Relaxed structures from a DFT study of one Pd atom on free-standing monolayer 1H-MoSe2 with two neighbouring empty Se columns

They can include metastable forms and reference structures, such as a clean host or a free molecule. Learned potentials proposed many of the starting structures, and made any amorphous part.

A slab (Mo27PdSe50), relaxed in r2SCAN+rVV10:
78
Lattice="14.8664 8.5831 0 -14.8664 8.5831 0 0 0 17" pbc="T T F"
Se 1.213 0.752 6.586
Se 0.711 4.226 6.605
Se -2.461 4.323 6.62
Se -10.848 7.104 6.606
Se 2.488 12.889 6.649
Se 4.048 4.169 6.7
Se -5.774 4.3 6.667
Se 7.455 4.307 6.682
Se 2.471 7.093 6.676
Se 5.82 7.12 6.68
Se -7.488 7.181 6.679
Se -4.151 7.196 6.667
Se -0.844 7.205 6.654
Se 9.24 7.21 6.696
Se -9.243 10.01 6.708
Se 0.839 10.023 6.668
Se 4.156 9.979 6.665
Se 7.505 10.002 6.666
Se -5.795 10.068 6.678
Se -2.461 10.087 6.67
Se 10.949 10.076 6.697
Se 5.796 12.848 6.667
Se -3.999 12.988 6.703
Se -0.702 12.992 6.664
Se -2.072 15.944 6.697
Mo -2.218 2.539 8.32
Mo 0.241 2.466 8.263
Mo -7.438 5.248 8.321
Mo 2.421 5.152 8.318
Mo 5.757 5.198 8.321
Mo -4.14 5.275 8.318
Mo -0.864 5.294 8.31
Mo 9.156 5.292 8.325
Mo -12.576 7.717 8.284
Mo -9.199 8.098 8.321
Mo -5.81 8.147 8.321
Mo 0.822 8.106 8.318
Mo 4.144 8.067 8.319
Mo 7.512 8.105 8.324
Mo -2.486 8.164 8.319
Mo 10.971 8.183 8.328
Mo 5.821 10.935 8.319
Mo -7.487 10.975 8.32
Mo -4.1 11.04 8.326
Mo -0.788 11.029 8.326
Mo 2.502 10.951 8.318
Mo 9.159 10.981 8.323
Mo 4.125 13.803 8.32
Mo 0.934 13.912 8.334
Mo -2.273 13.992 8.341
Mo -0.268 16.7 8.323
Mo 3.91 2.276 8.351
Se 1.818 1.097 9.825
Se 0.7 4.2 9.986
Se 4.043 4.185 9.964
Se -5.771 4.303 9.974
Se -2.459 4.324 10.007
Se 7.449 4.304 9.964
Se -10.864 7.116 10.005
Se 2.468 7.091 9.96
Se 5.817 7.12 9.964
Se -7.487 7.179 9.962
Se -4.149 7.195 9.972
Se -0.842 7.196 9.977
Se 9.235 7.212 9.956
Se 12.786 7.384 9.974
Se -9.232 10.007 9.954
Se 0.843 10.016 9.972
Se 4.156 9.978 9.973
Se 7.503 10.005 9.978
Se -5.797 10.066 9.968
Se -2.46 10.08 9.979
Se 10.941 10.081 9.964
Se 5.797 12.848 9.973
Se 2.489 12.877 9.989
Se -4.01 12.983 9.954
Se -0.696 12.992 10.006
Pd 0.798 15.603 10.414

A slab (Mo27PdSe50), relaxed in r2SCAN+rVV10:
78
Lattice="14.8664 8.5831 0 -14.8664 8.5831 0 0 0 17" pbc="T T F"
Se 0.845 0.58 6.473
Se -5.754 4.342 6.522
Se 4.191 4.32 6.492
Se 7.511 4.346 6.514
Se -2.409 4.377 6.487
Se 2.532 7.125 6.522
Se -10.941 7.241 6.493
Se -7.497 7.227 6.538
Se -4.121 7.213 6.511
Se -0.773 7.172 6.514
Se 5.876 7.209 6.512
Se 9.249 7.228 6.527
Se 0.89 10.02 6.514
Se 4.186 10.042 6.511
Se -9.142 10.075 6.51
Se -5.755 10.07 6.51
Se -2.418 10.052 6.507
Se 7.531 10.071 6.517
Se 10.963 10.083 6.531
Se -4.014 12.932 6.513
Se -0.698 12.938 6.489
Se 2.476 12.945 6.499
Se 5.776 12.929 6.526
Se -2.192 15.814 6.497
Se 0.837 4.103 6.573
Mo 0.117 2.294 8.204
Mo 4.153 2.477 8.163
Mo -2.264 2.56 8.171
Mo 2.568 5.192 8.169
Mo -7.437 5.294 8.17
Mo -4.12 5.321 8.17
Mo -0.771 5.275 8.181
Mo 5.851 5.296 8.161
Mo -12.705 7.752 8.179
Mo -2.437 8.146 8.167
Mo 0.88 8.112 8.168
Mo 4.192 8.128 8.166
Mo -9.214 8.2 8.167
Mo -5.785 8.172 8.165
Mo 7.547 8.159 8.165
Mo 10.966 8.157 8.167
Mo -7.422 11.007 8.161
Mo -4.072 11.016 8.162
Mo -0.752 10.997 8.164
Mo 2.527 10.995 8.168
Mo 5.834 11.002 8.171
Mo 9.188 11.015 8.173
Mo -5.672 13.881 8.16
Mo -2.318 13.879 8.164
Mo 0.878 13.937 8.167
Mo 4.088 13.899 8.174
Mo -0.362 16.289 8.171
Se 0.85 4.13 9.804
Se -5.758 4.344 9.818
Se 4.197 4.318 9.834
Se 7.512 4.346 9.806
Se 2.535 7.128 9.813
Se -7.495 7.232 9.795
Se -4.121 7.22 9.825
Se -0.773 7.187 9.828
Se 5.877 7.205 9.814
Se 9.246 7.22 9.796
Se 0.887 10.022 9.819
Se 4.184 10.039 9.826
Se -9.142 10.078 9.817
Se -5.756 10.074 9.815
Se -2.421 10.057 9.821
Se 7.529 10.061 9.824
Se 10.97 10.054 9.832
Se -4.017 12.931 9.809
Se -0.7 12.937 9.839
Se 2.474 12.943 9.841
Se 5.778 12.927 9.817
Se -2.206 15.803 9.835
Se -2.413 4.389 9.879
Se -10.923 7.242 9.857
Se 0.802 0.543 9.957
Pd -1.224 1.951 10.527

A slab (Mo27PdSe50), relaxed in r2SCAN+rVV10:
78
Lattice="14.8664 8.5831 0 -14.8664 8.5831 0 0 0 17" pbc="T T F"
Se -2.441 4.425 6.735
Se 0.839 0.587 6.825
Se 0.756 4.158 6.795
Se -5.759 4.317 6.817
Se 4.138 4.266 6.814
Se 7.497 4.347 6.83
Se 2.52 7.09 6.82
Se -10.92 7.183 6.752
Se -7.511 7.204 6.809
Se -4.15 7.228 6.783
Se -0.796 7.202 6.789
Se 5.879 7.172 6.83
Se 0.887 10.003 6.796
Se 4.185 9.997 6.807
Se 7.532 10.028 6.831
Se -9.172 10.053 6.811
Se -5.786 10.074 6.793
Se -2.442 10.061 6.784
Se -4.029 12.937 6.825
Se -0.691 12.917 6.799
Se 2.481 12.902 6.784
Se 5.78 12.882 6.811
Se 9.295 7.238 6.895
Se 10.981 10.075 6.91
Se -2.154 15.8 6.876
Mo -12.676 7.686 8.441
Mo -9.218 8.163 8.448
Mo -5.816 8.169 8.44
Mo -2.468 8.161 8.442
Mo 4.085 2.404 8.463
Mo 0.143 2.454 8.496
Mo -2.312 2.725 8.516
Mo 2.493 5.151 8.465
Mo -7.445 5.277 8.451
Mo -4.128 5.342 8.451
Mo -0.818 5.316 8.461
Mo 5.815 5.258 8.473
Mo 0.867 8.106 8.452
Mo 4.183 8.089 8.467
Mo 7.545 8.132 8.498
Mo -7.448 10.996 8.456
Mo -4.096 11.004 8.451
Mo -0.761 10.965 8.453
Mo 2.526 10.959 8.459
Mo 5.829 10.965 8.468
Mo 9.17 11.004 8.487
Mo -2.313 13.832 8.481
Mo 4.094 13.85 8.456
Mo -5.683 13.873 8.49
Mo 0.914 13.875 8.483
Mo -0.294 16.235 8.518
Mo 10.991 8.152 8.573
Pd 13.418 9.387 10.039
Se 0.76 4.196 10.147
Se 4.128 4.256 10.122
Se 7.481 4.32 10.118
Se -5.77 4.353 10.105
Se 2.508 7.097 10.1
Se -10.91 7.186 10.132
Se -7.507 7.212 10.079
Se -4.154 7.242 10.1
Se -0.804 7.219 10.111
Se 5.853 7.164 10.129
Se -9.171 10.042 10.101
Se -2.444 10.049 10.108
Se 0.881 9.997 10.109
Se 4.176 10.001 10.122
Se 7.51 10.045 10.139
Se -5.784 10.059 10.102
Se -4.033 12.89 10.118
Se -0.688 12.867 10.143
Se 2.498 12.891 10.147
Se 5.782 12.897 10.104
Se 1.149 0.716 10.182
Se -2.46 4.487 10.197
Se 9.239 7.202 10.155
Se 10.913 10.136 10.194
Se -2.208 15.622 10.265

A slab (Mo27PdSe50), relaxed in r2SCAN+rVV10:
78
Lattice="14.8664 8.5831 0 -14.8664 8.5831 0 0 0 17" pbc="T T F"
Se 0.78 0.497 6.739
Se 4.213 4.427 6.698
Se 0.883 4.063 6.846
Se -2.386 4.342 6.752
Se 7.518 4.339 6.797
Se -5.748 4.353 6.801
Se -0.775 7.141 6.789
Se 2.526 7.142 6.792
Se -10.952 7.216 6.794
Se -4.129 7.199 6.801
Se 5.895 7.24 6.769
Se 9.251 7.223 6.791
Se -2.43 10.025 6.79
Se 0.87 10.002 6.782
Se 4.187 10.042 6.765
Se -9.162 10.093 6.835
Se -5.759 10.053 6.801
Se 7.546 10.08 6.773
Se 10.975 10.077 6.803
Se -4.023 12.907 6.793
Se -0.726 12.909 6.758
Se 2.452 12.907 6.768
Se 5.785 12.926 6.795
Se -2.229 15.779 6.771
Se -7.535 7.25 6.861
Mo -0.747 5.236 8.45
Mo 2.603 5.219 8.444
Mo 5.858 5.342 8.423
Mo -12.783 7.649 8.438
Mo -2.438 8.119 8.449
Mo 0.869 8.103 8.438
Mo 4.201 8.143 8.426
Mo 7.562 8.177 8.426
Mo 10.952 8.154 8.437
Mo -4.077 10.993 8.449
Mo -0.766 10.976 8.442
Mo 2.519 10.965 8.432
Mo 5.841 10.994 8.429
Mo 9.197 11.02 8.439
Mo 4.071 13.843 8.442
Mo -5.669 13.884 8.433
Mo -2.332 13.852 8.445
Mo 0.108 2.259 8.477
Mo -2.219 2.553 8.45
Mo 4.22 2.689 8.469
Mo -7.435 5.296 8.457
Mo -4.098 5.298 8.451
Mo -9.249 8.184 8.52
Mo -5.789 8.163 8.468
Mo -7.405 11.007 8.455
Mo 0.847 13.868 8.45
Mo -0.413 16.258 8.451
Pd -11.798 9.552 9.802
Se 0.887 4.097 10.064
Se -5.744 4.336 10.096
Se -2.388 4.343 10.146
Se 7.518 4.366 10.074
Se -0.767 7.147 10.101
Se -7.496 7.217 10.108
Se -4.113 7.193 10.111
Se 2.538 7.155 10.079
Se 5.894 7.243 10.079
Se 9.242 7.227 10.07
Se -2.424 10.028 10.103
Se 0.877 10.001 10.092
Se 4.19 10.035 10.089
Se -5.752 10.067 10.115
Se 7.539 10.071 10.087
Se 10.965 10.071 10.081
Se -4.031 12.916 10.09
Se -0.728 12.904 10.132
Se 2.455 12.881 10.113
Se 5.779 12.899 10.084
Se -2.254 15.777 10.114
Se 4.231 4.452 10.167
Se -10.923 7.1 10.176
Se -9.121 10.128 10.155
Se 0.599 0.54 10.302

A slab (Mo27PdSe50), relaxed in r2SCAN+rVV10:
78
Lattice="14.8664 8.5831 0 -14.8664 8.5831 0 0 0 17" pbc="T T F"
Se 0.593 0.548 6.698
Se 4.222 4.459 6.833
Se -10.931 7.106 6.823
Se -9.129 10.134 6.844
Se 0.88 4.104 6.936
Se -5.752 4.344 6.906
Se -2.396 4.35 6.855
Se 7.51 4.374 6.927
Se -7.503 7.224 6.893
Se -4.121 7.2 6.89
Se -0.775 7.154 6.9
Se 2.53 7.163 6.922
Se 9.234 7.235 6.931
Se 5.886 7.251 6.922
Se -2.432 10.036 6.898
Se 0.869 10.009 6.909
Se 4.182 10.043 6.911
Se -5.759 10.074 6.886
Se 7.53 10.078 6.914
Se 10.956 10.078 6.919
Se -4.038 12.924 6.911
Se -0.736 12.912 6.868
Se 2.447 12.888 6.888
Se 5.771 12.906 6.917
Se -2.262 15.785 6.886
Pd -11.802 9.559 7.194
Mo 0.101 2.267 8.523
Mo 4.214 2.695 8.531
Mo -7.443 5.303 8.545
Mo -9.257 8.192 8.481
Mo -5.797 8.17 8.534
Mo -7.413 11.014 8.545
Mo -0.421 16.267 8.548
Mo -2.228 2.559 8.55
Mo -0.755 5.243 8.551
Mo 2.596 5.225 8.557
Mo -4.105 5.305 8.55
Mo 5.85 5.349 8.577
Mo 9.19 5.309 8.567
Mo -12.79 7.657 8.56
Mo -2.446 8.126 8.552
Mo 0.861 8.11 8.563
Mo 4.193 8.151 8.575
Mo 7.554 8.184 8.575
Mo 10.944 8.162 8.564
Mo -4.085 11.001 8.552
Mo -0.773 10.984 8.559
Mo 2.511 10.973 8.568
Mo 5.832 11.001 8.572
Mo 9.188 11.028 8.562
Mo -2.34 13.861 8.555
Mo 0.839 13.876 8.55
Mo 4.062 13.851 8.559
Se -7.542 7.257 10.14
Se 0.876 4.07 10.153
Se -2.393 4.348 10.248
Se 7.51 4.347 10.203
Se -5.756 4.36 10.2
Se -0.783 7.148 10.211
Se 2.518 7.149 10.208
Se -10.961 7.224 10.206
Se -4.137 7.206 10.2
Se 5.887 7.248 10.232
Se 9.244 7.23 10.209
Se -2.438 10.032 10.211
Se 0.862 10.009 10.219
Se 4.179 10.049 10.236
Se -9.169 10.1 10.166
Se -5.767 10.06 10.199
Se 7.538 10.088 10.228
Se 10.967 10.084 10.198
Se -4.031 12.915 10.208
Se -0.733 12.918 10.243
Se 2.444 12.914 10.232
Se 5.777 12.933 10.206
Se -2.236 15.788 10.229
Se 0.774 0.505 10.26
Se 4.205 4.434 10.302

A slab (Mo27PdSe50), relaxed in r2SCAN+rVV10:
78
Lattice="14.8664 8.5831 0 -14.8664 8.5831 0 0 0 17" pbc="T T F"
Se 0.76 4.13 6.701
Se -2.433 4.19 6.695
Se 4.079 4.213 6.695
Se -5.778 4.286 6.693
Se 7.448 4.299 6.692
Se -4.131 7.142 6.692
Se -0.83 7.12 6.693
Se 2.464 7.103 6.693
Se 5.796 7.138 6.699
Se -10.922 7.174 6.701
Se -7.488 7.164 6.694
Se 9.195 7.192 6.708
Se 12.707 7.336 6.662
Se -12.697 9.806 6.666
Se -9.172 10.005 6.697
Se -5.784 10.031 6.694
Se -2.454 10.047 6.689
Se 0.827 10.017 6.689
Se 4.118 10.02 6.694
Se 7.467 10.013 6.695
Se 10.878 10.022 6.689
Se -4.042 12.945 6.702
Se 5.749 12.886 6.698
Se -0.728 13.013 6.685
Se 2.398 12.974 6.696
Mo 0.593 2.196 8.342
Mo -7.451 5.248 8.344
Mo -4.114 5.216 8.343
Mo -0.829 5.185 8.347
Mo 2.44 5.168 8.341
Mo 5.763 5.21 8.34
Mo -12.703 7.933 8.349
Mo -9.179 8.108 8.342
Mo -5.8 8.108 8.34
Mo -2.473 8.113 8.34
Mo 0.82 8.09 8.341
Mo 4.122 8.091 8.342
Mo 7.482 8.105 8.344
Mo -10.879 10.879 8.338
Mo -7.466 10.966 8.338
Mo -4.103 11.007 8.339
Mo -0.793 11.024 8.338
Mo 2.453 10.998 8.342
Mo 5.785 10.967 8.345
Mo 9.138 10.962 8.346
Mo -5.73 13.854 8.34
Mo 4.065 13.858 8.346
Mo -2.346 13.95 8.34
Mo 0.832 14.088 8.34
Mo -0.549 16.657 8.35
Mo -2.315 2.282 8.354
Mo 10.914 8.157 8.352
Se 0.767 4.13 9.98
Se -2.442 4.189 9.99
Se 4.08 4.213 9.983
Se -5.779 4.289 9.994
Se -4.132 7.146 9.989
Se -0.831 7.126 9.992
Se 2.465 7.103 9.989
Se 5.794 7.135 9.985
Se -10.918 7.177 9.993
Se -7.486 7.167 9.989
Se 9.19 7.184 9.981
Se -12.696 9.824 10.019
Se -9.172 10.009 9.98
Se -5.785 10.033 9.983
Se -2.454 10.048 9.989
Se 0.825 10.018 9.992
Se 4.115 10.018 9.992
Se 7.465 10.012 9.996
Se 10.879 10.021 10.007
Se -7.419 12.88 9.985
Se -4.042 12.944 9.975
Se 5.749 12.886 9.992
Se -0.732 13.006 9.991
Se 2.393 12.973 9.989
Se -2.145 15.905 10.043
Pd -0.849 1.19 10.338

A slab (Mo27PdSe50), relaxed in r2SCAN+rVV10:
78
Lattice="14.8664 8.5831 0 -14.8664 8.5831 0 0 0 17" pbc="T T F"
Se 4.242 4.418 6.736
Se 0.709 0.481 6.768
Se -2.432 4.373 6.795
Se -0.77 7.147 6.84
Se -10.944 7.213 6.829
Se -4.12 7.204 6.838
Se 5.904 7.233 6.841
Se -2.405 10.019 6.84
Se 0.893 9.985 6.845
Se 4.193 10.017 6.837
Se -9.027 10.087 6.812
Se -5.71 10.053 6.835
Se 7.533 10.073 6.842
Se 10.938 10.067 6.848
Se -4.01 12.903 6.847
Se -0.721 12.886 6.808
Se 2.474 12.886 6.826
Se -2.249 15.765 6.821
Se 0.816 4.063 6.876
Se -5.758 4.344 6.85
Se 7.547 4.359 6.859
Se 2.536 7.092 6.875
Se -7.507 7.227 6.883
Se 9.252 7.222 6.863
Se 5.777 12.913 6.855
Pd 2.519 1.487 8.5
Mo -0.016 2.304 8.5
Mo -2.323 2.59 8.5
Mo 4.447 2.72 8.5
Mo 2.605 5.13 8.5
Mo -0.781 5.246 8.5
Mo -7.439 5.286 8.5
Mo -4.119 5.317 8.5
Mo 5.887 5.341 8.5
Mo -12.788 7.564 8.5
Mo -2.434 8.116 8.5
Mo 0.875 8.085 8.5
Mo 4.212 8.117 8.5
Mo -9.223 8.218 8.5
Mo -5.771 8.163 8.5
Mo 7.562 8.173 8.5
Mo 10.953 8.157 8.5
Mo -7.339 11.002 8.5
Mo -4.046 10.988 8.5
Mo -0.749 10.958 8.5
Mo 2.535 10.951 8.5
Mo 5.835 10.988 8.5
Mo 9.182 11.017 8.5
Mo -2.325 13.838 8.5
Mo 0.856 13.825 8.501
Mo -5.645 13.88 8.5
Mo 4.08 13.86 8.5
Mo -0.441 16.22 8.5
Se 0.816 4.063 10.124
Se -5.758 4.344 10.15
Se 7.547 4.359 10.141
Se 2.536 7.092 10.125
Se -7.507 7.228 10.117
Se 9.252 7.222 10.137
Se 5.777 12.913 10.146
Se 0.709 0.482 10.232
Se -2.432 4.373 10.205
Se -0.77 7.146 10.16
Se -10.944 7.214 10.172
Se -4.12 7.204 10.162
Se 5.904 7.233 10.16
Se -2.406 10.019 10.16
Se 0.893 9.984 10.155
Se 4.193 10.016 10.163
Se -9.027 10.087 10.188
Se -5.71 10.053 10.165
Se 7.533 10.073 10.158
Se 10.938 10.067 10.152
Se -4.01 12.903 10.153
Se -0.722 12.886 10.194
Se 2.474 12.886 10.175
Se -2.249 15.765 10.18
Se 4.242 4.418 10.264
